Relaxed crystal structures

Hg2ZnSe2S (Cmc21), relaxed in r2SCAN+rVV10:
{"group": "Cmc2_1", "cell": {"a": 12.521, "b": 7.187, "c": 6.764}, "sites": [["Hg", "8b", 0.1587, 0.1771, 0], ["Zn", "4a", 0, 0.3518, 0.4834], ["Se", "8b", 0.1547, 0.1789, 0.606], ["S", "4a", 0, 0.3598, 0.1385]]}

Hg2ZnTe2S (Cmc21), relaxed in r2SCAN+rVV10:
{"group": "Cmc2_1", "cell": {"a": 13.147, "b": 7.469, "c": 7.051}, "sites": [["Hg", "8b", 0.1549, 0.1846, 0], ["Zn", "4a", 0, 0.3695, 0.4579], ["Te", "8b", 0.153, 0.1812, 0.5995], ["S", "4a", 0, 0.362, 0.1259]]}

CdZn2Se2S (Cmc21), relaxed in r2SCAN+rVV10:
{"group": "Cmc2_1", "cell": {"a": 12.019, "b": 6.996, "c": 6.616}, "sites": [["Zn", "8b", 0.1637, 0.1693, 0], ["Cd", "4a", 0, 0.3359, 0.4842], ["Se", "8b", 0.1752, 0.1567, 0.6308], ["S", "4a", 0, 0.3179, 0.1006]]}
